Relaxed structures: Pm-3m BaZrO3(110) on I-42d ZnSnAs2(110)

2 cells of BaZrO3(110) on 1 of ZnSnAs2(110), with [1-11] along [1-11]; the film is strained by −1.3% and −1.4% in the plane and +1.0% along its normal. The learned potential PET-MAD placed the film on the substrate, for up to three pairs of terminations. DFT then relaxed up to 6 Å on each side of the interface, with the rest of the substrate held and the rest of the film rigid, and the same atoms of each slab alone.

The interface (22 As, 14 Ba, 42 O, 11 Sn, 11 Zn and 14 Zr atoms), relaxed in r2SCAN+rVV10:
114
Lattice="7.1687 0 0 -2.3937 6.7572 0 0 0 56" pbc="T T F"
As 2.604 0.789 6.639
As 4.857 4.075 6.695
Sn -2.019 6.585 7.323
Zn 2.673 3.09 7.358
Zn 3.506 0.043 8.821
Sn -1.184 3.351 8.947
As 1.245 4.325 8.874
As 5.871 0.737 9.08
As 2.344 0.762 10.909
Sn 2.394 3.385 11.031
Zn -2.385 6.745 11.049
As 4.849 4.293 11.137
As 6.03 0.924 12.997
Sn 3.584 0 13.094
Zn -1.197 3.379 13.094
As 1.136 4.144 13.191
As 4.72 4.144 15.065
Sn 0 0 15.163
Zn 2.388 3.379 15.163
As 2.445 0.924 15.26
As 1.248 4.303 17.134
Zn 3.584 0 17.231
Sn -1.197 3.379 17.231
As 5.917 0.765 17.328
As 2.333 0.765 19.202
Zn 0 0 19.3
Sn 2.388 3.379 19.3
As 4.833 4.303 19.397
As 6.03 0.924 21.271
Sn 3.584 0 21.368
Zn -1.197 3.379 21.368
As 1.136 4.144 21.465
As 4.731 4.149 23.332
Sn 0.001 0.003 23.434
Zn 2.408 3.369 23.404
As 2.45 0.919 23.545
As 1.233 4.33 25.335
Sn -1.188 3.365 25.491
Zn 3.513 0.014 25.574
As 5.877 0.76 25.58
Sn 2.519 3.294 27.325
Zn 0.124 0.141 27.436
As 2.506 0.686 27.678
As 4.905 4.307 27.667
O 1.995 4.277 29.091
O 6.746 1.037 29.187
Ba 4.579 0.152 30.243
Ba -0.225 3.54 30.296
Zr 0.93 0.287 30.448
Zr 3.334 3.634 30.521
O 4.613 5.257 30.633
O 2.222 1.89 30.693
O 4.742 2.588 31.658
O -0.048 5.972 31.675
O -0.06 0.984 32.042
O 2.325 4.391 32.022
O 4.55 0.227 33.403
Ba 2.162 1.914 33.419
Zr 5.752 1.904 33.355
O -0.229 3.601 33.387
Zr 0.956 5.3 33.353
Ba 4.563 5.311 33.413
O -0.221 1.065 34.863
O 4.56 2.753 34.859
O 2.166 4.444 34.863
O -0.221 6.132 34.859
Zr 0.977 0.22 36.357
Ba 4.561 0.22 36.357
O 2.172 1.908 36.356
Ba -0.221 3.598 36.357
Zr 3.365 3.598 36.357
O 4.559 5.287 36.356
O -0.218 1.064 37.854
O 4.557 2.755 37.857
O 2.17 4.443 37.854
O -0.224 6.133 37.857
O 4.562 0.219 39.351
Ba 2.17 1.909 39.352
Zr 5.755 1.909 39.352
O -0.219 3.598 39.351
Zr 0.974 5.287 39.352
Ba 4.558 5.288 39.352
O 4.56 2.753 40.849
O -0.221 6.132 40.849
O -0.221 1.065 40.852
O 2.166 4.444 40.852
Zr 0.977 0.22 42.346
Ba 4.561 0.22 42.347
O 2.172 1.908 42.346
Ba -0.221 3.598 42.347
Zr 3.365 3.598 42.346
O 4.559 5.287 42.346
O -0.218 1.064 43.844
O 4.557 2.755 43.847
O 2.17 4.443 43.844
O -0.224 6.133 43.847
Ba 2.169 1.915 45.306
Ba 4.556 5.294 45.306
O 4.582 0.206 45.353
Zr 5.727 1.931 45.355
O -0.199 3.585 45.353
Zr 0.946 5.309 45.355
O -0.08 0.967 46.68
O 2.308 4.345 46.68
O 4.646 2.692 46.943
O -0.136 6.071 46.943
Zr 0.798 0.35 48.332
Zr 3.185 3.729 48.332
Ba 4.515 0.256 48.37
Ba -0.266 3.634 48.37
O 2.325 1.802 48.501
O 4.713 5.181 48.501
O 6.657 1.272 49.394
O 1.875 4.65 49.394

The strained slab of Pm-3m BaZrO3(110) alone (14 Ba, 42 O and 14 Zr atoms), relaxed in r2SCAN+rVV10:
70
Lattice="7.1687 0 0 -2.3937 6.7572 0 0 0 33.6" pbc="T T F"
O 6.677 1.259 6.763
O 1.896 4.638 6.763
O 2.337 1.794 7.655
O 4.724 5.172 7.655
Ba 4.527 0.245 7.768
Zr 0.815 0.336 7.826
Ba -0.254 3.624 7.768
Zr 3.202 3.715 7.826
O 4.655 2.688 9.206
O -0.127 6.067 9.206
O -0.068 0.959 9.477
O 2.319 4.338 9.477
O 4.588 0.202 10.799
Ba 2.178 1.906 10.844
Zr 5.738 1.922 10.794
O -0.193 3.58 10.799
Zr 0.957 5.301 10.794
Ba 4.565 5.284 10.844
O -0.212 1.06 12.309
O 4.569 2.748 12.306
O 2.175 4.439 12.309
O -0.212 6.127 12.306
Zr 0.986 0.214 13.803
Ba 4.57 0.214 13.804
O 2.181 1.903 13.803
Ba -0.212 3.593 13.804
Zr 3.374 3.593 13.803
O 4.568 5.282 13.803
O -0.209 1.059 15.3
O 4.566 2.749 15.304
O 2.179 4.437 15.3
O -0.215 6.128 15.304
O 4.571 0.214 16.798
Ba 2.179 1.904 16.799
Zr 5.764 1.903 16.798
O -0.21 3.592 16.798
Zr 0.983 5.282 16.798
Ba 4.566 5.282 16.799
O -0.212 1.06 18.299
O 4.569 2.748 18.295
O 2.175 4.439 18.299
O -0.212 6.127 18.295
Zr 0.986 0.214 19.793
Ba 4.57 0.214 19.793
O 2.181 1.903 19.792
Ba -0.212 3.593 19.793
Zr 3.374 3.593 19.793
O 4.568 5.282 19.792
O -0.209 1.059 21.29
O 4.566 2.749 21.293
O 2.179 4.437 21.29
O -0.215 6.128 21.293
O 4.591 0.201 22.799
Ba 2.178 1.91 22.753
Zr 5.736 1.925 22.802
O -0.19 3.579 22.799
Zr 0.955 5.304 22.802
Ba 4.565 5.288 22.753
O -0.071 0.961 24.127
O 2.317 4.34 24.127
O 4.655 2.687 24.39
O -0.127 6.065 24.39
Zr 0.807 0.345 25.779
Ba 4.524 0.25 25.817
Ba -0.258 3.629 25.817
Zr 3.194 3.723 25.779
O 2.334 1.797 25.948
O 4.722 5.175 25.948
O 6.665 1.266 26.84
O 1.884 4.645 26.84
